Relaxed surfaces of BiCaNaWO6 (Pna21)

Miller indices refer to the conventional cell with roughly a = 12.6 Å, b = 8.9 Å, c = 5.6 Å. A slab's termination, or an adsorbate's site, needn't be the most stable one. Unless it was free, the lattice is the bulk crystal's, which may come from another functional.

A (100) slab (4 Bi, 4 Ca, 4 Na, 24 O and 4 W atoms), relaxed in r2SCAN with the first 16 atoms held:
40
Lattice="5.6363 0 0 0 8.9442 0 0 0 28.1281" pbc="T T F"
O 0.356 4.755 11.664
Bi 1.4 0.064 11.926
Ca 4.175 2.761 11.988
Na 4.176 6.401 12.325
O 2.953 4.477 13.058
W 1.177 4.551 13.239
O 3.514 1.418 13.826
O 0.52 3.033 13.869
O 0.695 5.89 14.302
O 3.338 7.506 14.259
W 3.995 0.079 14.889
O 0.134 0.005 15.07
Na 1.358 1.929 15.804
Ca 1.357 7.233 16.14
Bi 4.219 4.536 16.202
O 3.175 0.283 16.464
O 3.35 3.025 7.847
O 3.126 5.94 8.174
W 3.927 4.443 8.695
O 0.092 4.527 8.783
Na 1.431 2.599 9.438
Ca 1.44 6.054 9.919
Bi 4.191 8.893 9.866
O 3.211 4.272 10.341
O 5.574 1.36 10.839
O 0.021 7.629 10.843
O 2.776 1.324 10.855
O 2.79 7.609 10.961
O 5.608 3.137 17.167
O 2.839 3.157 17.286
O 2.756 5.832 17.289
O 5.594 5.796 17.274
O 0.393 8.744 17.787
Ca 4.258 1.582 18.209
Bi 1.373 4.421 18.262
Na 4.25 7.072 18.69
O 2.91 0.055 19.345
W 1.109 8.915 19.433
O 0.308 1.468 19.954
O 0.532 7.497 20.281

A (110) slab (8 Bi, 8 Ca, 8 Na, 48 O and 8 W atoms), relaxed in r2SCAN with the first 34 atoms held:
80
Lattice="5.6363 0 0 0 15.4778 0 0 0 29.2061" pbc="T T F"
O 3.338 11.91 11.717
O 2.788 0.819 11.994
O 5.579 0.792 12.06
O 5.607 8.449 12.071
O 2.761 8.519 12.068
Na 1.358 2.627 12.209
Ca 1.357 10.217 12.581
W 3.995 4.442 13.191
W 3.995 12.273 13.32
O 0.134 4.338 13.355
O 0.134 12.083 13.364
Ca 4.175 0.712 13.832
Na 4.176 8.051 13.848
O 3.514 13.914 13.797
O 3.175 3.039 13.934
O 3.338 5.834 14.065
O 3.175 11.105 14.396
O 0.356 9.541 14.81
O 0.52 14.813 15.141
O 0.356 2.13 15.272
Ca 1.357 4.456 15.374
O 0.695 6.732 15.409
Na 1.358 12.596 15.358
O 2.953 8.564 15.842
O 2.953 0.831 15.851
W 1.177 8.374 15.886
W 1.177 0.726 16.015
Ca 4.175 10.429 16.625
Na 4.176 2.541 16.997
O 2.761 4.376 17.146
O 5.579 12.127 17.138
O 2.788 12.198 17.135
O 5.607 4.35 17.212
O 0.52 8.736 17.489
O 0.16 4.483 7.632
O 0.791 1.535 7.894
O 0.754 9.548 7.904
O 0.63 12.542 7.929
Na 1.261 7.369 8.121
Ca 1.148 14.742 8.211
W 1.056 3.216 8.491
O 2.786 3.607 8.519
W 1.261 11.038 8.711
O 3.019 11.1 8.739
Ca 4.234 5.154 9.423
Na 4.24 12.721 9.721
O 2.804 6.985 9.783
O 2.677 14.75 9.794
O 5.572 6.916 9.88
O 5.492 14.635 9.979
O 0.394 3.363 10.139
Bi 4.179 0.833 10.336
Bi 4.231 8.605 10.395
O 0.65 10.996 10.401
O 3.481 4.499 11.496
Bi 1.42 6.877 11.487
Bi 1.382 14.678 11.601
Bi 4.201 5.968 17.605
O 0.662 0.67 17.71
Bi 4.238 13.769 17.719
O 3.468 9.65 18.805
Bi 1.413 12.041 18.811
Bi 1.361 4.336 18.87
O 3.212 1.806 19.067
O 2.674 6.012 19.227
O 2.754 13.731 19.326
O 5.495 5.897 19.412
O 5.622 13.661 19.423
Na 1.422 7.925 19.485
Ca 1.416 0.015 19.783
O 0.201 9.546 20.467
W 4.079 9.609 20.495
O 5.604 1.562 20.687
W 3.874 1.952 20.716
Ca 3.966 5.905 20.995
Na 4.079 13.277 21.085
O 3.609 3.634 21.312
O 3.448 8.104 21.277
O 3.572 11.098 21.302
O 2.978 0.686 21.574

A (310) slab (12 Bi, 12 Ca, 12 Na, 72 O and 12 W atoms), relaxed in r2SCAN with the first 42 atoms held:
120
Lattice="5.6363 0 0 0 29.6573 0 0 0 26.1824" pbc="T T F"
O 0.695 17.355 11.053
O 3.514 4.21 11.32
Ca 4.175 23.602 11.437
Na 4.176 8.433 11.648
O 3.338 18.835 11.703
O 0.356 10.203 11.751
O 0.356 25.545 11.993
Bi 4.219 0.376 12.141
Bi 4.219 15.321 12.196
O 5.579 13.601 12.505
O 2.788 13.66 12.467
O 3.514 21.604 12.527
O 2.761 28.423 12.518
O 5.607 28.432 12.588
Na 1.358 2.905 12.891
W 3.995 4.968 12.852
O 3.338 6.61 12.928
Ca 4.175 11.87 12.894
W 3.995 19.94 12.919
O 0.134 4.958 13.047
O 2.953 9.861 13.131
O 0.134 19.796 13.051
O 2.953 24.699 13.136
W 1.177 9.717 13.263
Ca 1.357 17.787 13.288
O 0.52 23.048 13.254
W 1.177 24.689 13.33
Na 4.176 26.752 13.291
O 2.788 1.225 13.594
O 5.579 1.234 13.664
O 0.695 8.053 13.655
O 5.607 15.997 13.715
O 2.761 16.057 13.677
Bi 1.4 14.336 13.986
Bi 1.4 29.281 14.041
O 3.175 4.112 14.19
O 3.175 19.454 14.431
O 0.52 10.822 14.48
Na 1.358 21.224 14.534
Ca 1.357 6.055 14.746
O 0.695 25.447 14.863
O 3.514 12.302 15.129
O 3.409 25.468 7.754
O 5.572 2.049 8.008
O 3.194 10.405 7.986
Na 4.125 0.263 8.122
Ca 4.194 15.337 8.054
O 3.498 13.294 8.236
O 5.469 17.247 8.24
Bi 4.159 7.164 8.354
Bi 4.02 21.926 8.414
O 2.323 20.529 8.627
O 2.759 5.528 8.673
O 5.492 5.529 8.756
O 2.771 1.916 8.887
W 3.938 11.685 8.921
O 2.67 16.638 8.943
Na 1.448 24.535 9.028
O 3.26 28.107 8.98
O 0.074 11.528 9.054
W 3.964 26.466 9.079
Ca 4.165 3.789 9.156
O 0.12 26.513 9.198
W 1.051 1.696 9.344
Na 3.645 18.825 9.349
O 5.079 20.399 9.395
O 0.361 14.943 9.522
W 0.951 16.634 9.47
Ca 1.411 9.65 9.636
O 5.63 7.984 9.75
O 5.599 22.995 9.735
O 0.712 0.034 9.872
O 2.794 7.937 9.882
O 2.804 22.891 9.85
Bi 1.365 6.202 10.131
Bi 1.213 21.307 10.253
O 3.177 11.515 10.529
O 0.557 2.837 10.606
O 3.2 25.806 10.56
Na 1.283 12.989 10.747
Ca 1.364 27.595 10.89
Ca 4.182 2.063 15.292
Na 4.101 16.669 15.435
O 0.382 3.852 15.623
O 3.375 26.82 15.576
O 0.358 18.143 15.653
Bi 4.031 8.351 15.929
Bi 4.183 23.456 16.051
O 5.622 6.766 16.332
O 5.612 21.72 16.301
O 3.53 29.623 16.31
O 2.781 6.662 16.448
O 2.812 21.673 16.433
Ca 4.229 20.007 16.546
W 3.769 13.023 16.712
O 3.179 14.714 16.66
O 2.261 9.258 16.788
Na 0.827 10.833 16.833
W 3.869 27.961 16.838
O 2.939 3.144 16.984
Ca 1.347 25.868 17.026
W 1.146 3.192 17.103
O 2.892 18.13 17.129
O 0.442 1.55 17.202
Na 4.266 5.122 17.154
O 5.488 13.019 17.24
W 1.12 17.973 17.261
O 5.589 27.742 17.296
O 2.674 24.129 17.427
O 5.578 24.129 17.509
O 5.141 9.128 17.556
Bi 1.202 7.732 17.768
Bi 1.341 22.494 17.828
O 2.651 12.41 17.942
O 0.68 16.364 17.947
Ca 1.376 14.32 18.129
Na 1.307 29.395 18.06
O 0.375 19.252 18.197
O 2.754 27.608 18.175
O 0.591 4.189 18.429

A (221) slab (16 Bi, 16 Ca, 16 Na, 96 O and 16 W atoms), relaxed in r2SCAN with the first 66 atoms held:
160
Lattice="14.3899 0 0 -5.5594 14.445 0 0 0 27.9156" pbc="T T F"
O 1.407 1.39 11.854
O -1.371 8.525 11.859
O 11.507 2.147 12.038
O 10.309 4.68 12.016
O 5.306 1.193 12.18
O 2.481 8.486 12.205
Ca -3.351 9.658 12.185
O 7.405 12.221 12.336
W 2.872 12.93 12.268
O 8.947 0.187 12.446
W 5.75 5.647 12.377
Na -0.437 2.647 12.498
O 6.959 4.354 12.516
Bi 0.499 9.416 12.494
Bi 3.358 2.144 12.582
O 4.33 12 12.645
Na 8.966 6.539 12.654
Ca 6.052 14.139 12.667
O 6.52 7.194 12.834
Ca 7.276 2.037 12.904
Na 4.36 9.636 12.919
W 7.859 10.637 12.999
Bi -4.489 14.005 13.037
W 10.737 3.354 13.108
Bi -1.629 6.734 13.124
Na -0.627 13.528 13.074
O 4.313 5.298 13.378
Ca 2.289 6.517 13.386
O 10.809 7.751 13.379
O 1.527 12.525 13.371
O 13.591 0.57 13.456
O -1.998 10.954 13.637
O 3.053 0.298 13.672
O 0.906 4.172 13.737
O 0.319 7.579 13.718
O 9.301 2.689 13.934
O 6.514 9.915 13.927
O 9.318 10.809 13.987
O 11.947 3.921 14.278
O 3.96 7.885 14.713
O 8.604 6.826 14.923
O 5.822 14.136 14.918
O 7.092 0.447 15.101
O 5.894 2.981 15.08
Ca 6.624 7.959 15.249
O -4.669 13.939 15.243
O -1.934 6.787 15.268
W -1.543 11.231 15.332
W 1.335 3.948 15.44
O 2.989 10.521 15.4
O -1.027 12.933 15.51
Bi 13.333 0.445 15.645
Na 9.538 0.948 15.562
O 2.544 2.655 15.579
Bi 10.473 7.716 15.558
Na 4.551 4.84 15.717
O -0.085 10.301 15.708
Ca 1.636 12.439 15.731
O 2.105 5.495 15.898
Ca 2.861 0.338 15.968
Na -0.055 7.937 15.982
W 3.444 8.937 16.063
Na 9.347 11.829 16.138
Bi 5.486 12.306 16.1
W 6.322 1.655 16.171
Bi 8.345 5.035 16.188
Na 8.126 9.84 7.385
O 9.316 7.996 7.762
O 6.829 13.382 7.791
O -1.154 11.365 8.531
O 12.312 1.772 8.602
O 6.377 9.578 8.62
O 5.928 3.027 8.798
O 3.061 10.235 8.803
O 10.926 5.815 8.918
O 9.477 2.904 9.017
W 12.58 0.079 9.102
O 1.536 3.736 9.065
O 0.192 6.355 9.053
W 9.941 7.263 9.238
Na 4.016 4.209 9.324
Ca 1.101 11.346 9.277
O -2.517 13.915 9.253
Bi 5.017 10.908 9.357
Ca 1.692 1.347 9.633
Ca 11.448 3.669 9.584
Bi 7.757 3.799 9.61
Na -1.093 8.249 9.604
O 8.683 14.435 9.747
W -1.925 12.329 9.824
Bi 5.536 1.256 9.966
W 0.654 4.964 10.026
Na 9.39 0.91 10.081
Bi 2.789 8.431 10.068
O 10.955 8.463 10.057
O 8.543 6.865 10.309
O 0.86 9.417 10.307
O 3.672 2.239 10.389
Ca 6.687 8.222 10.398
O 5.786 14.111 10.362
O 2.436 12.689 10.558
O 7.483 2.028 10.733
O -0.823 4.2 10.712
O 5.294 5.902 10.677
O -3.178 11.454 10.718
O 4.71 9.348 10.781
O -0.519 12.578 10.894
O 1.765 5.561 11.293
O 8.282 9.533 11.663
O -0.096 3.568 16.427
O -2.885 10.819 16.44
Ca 12.287 4.799 16.46
O 6.398 6.051 16.496
O 3.611 13.281 16.609
O 7.466 13.027 16.711
O 10.273 5.848 16.785
O 7.969 9.209 16.765
O 10.656 2.463 16.91
O 4.893 0.993 17.004
O 2.116 8.201 17.004
O 4.902 9.087 17.058
O 7.491 2.202 17.405
O -0.453 6.126 17.736
O 4.105 5.278 17.889
O 1.252 12.555 17.921
O 1.549 1.29 17.982
O -1.465 8.789 18.24
O -2.956 13.11 18.172
Ca 1.964 6.179 18.261
O 8.042 5.198 18.433
O 5.347 12.214 18.386
W 8.401 9.56 18.459
W 11.205 2.34 18.589
Bi 6.015 6.059 18.625
O 8.924 11.275 18.587
O 12.346 3.69 18.733
Bi 0.882 10.611 18.744
Ca -2.75 10.676 18.744
O 12.057 0.794 18.849
Na 0.198 3.139 18.765
Bi 3.35 13.033 18.752
Na -0.646 13.551 18.818
Bi 3.783 3.41 18.89
O 9.87 8.656 18.9
Ca 7.388 13.113 18.937
W -0.939 7.274 19.043
Na 10.088 6.332 19.057
W 1.925 0.004 19.164
Na 4.928 10.086 19.181
Ca 7.725 3.245 19.394
O 2.032 4.272 19.431
O 7.038 9.225 19.528
O 2.895 11.108 19.492
O -0.817 11.401 19.565
O 9.824 2.532 19.713
O 5.703 4.15 19.71
O 0.624 7.536 19.845
O -2.227 6.628 20.042
O -5.115 13.957 20.022
O 3.244 0.576 20.18
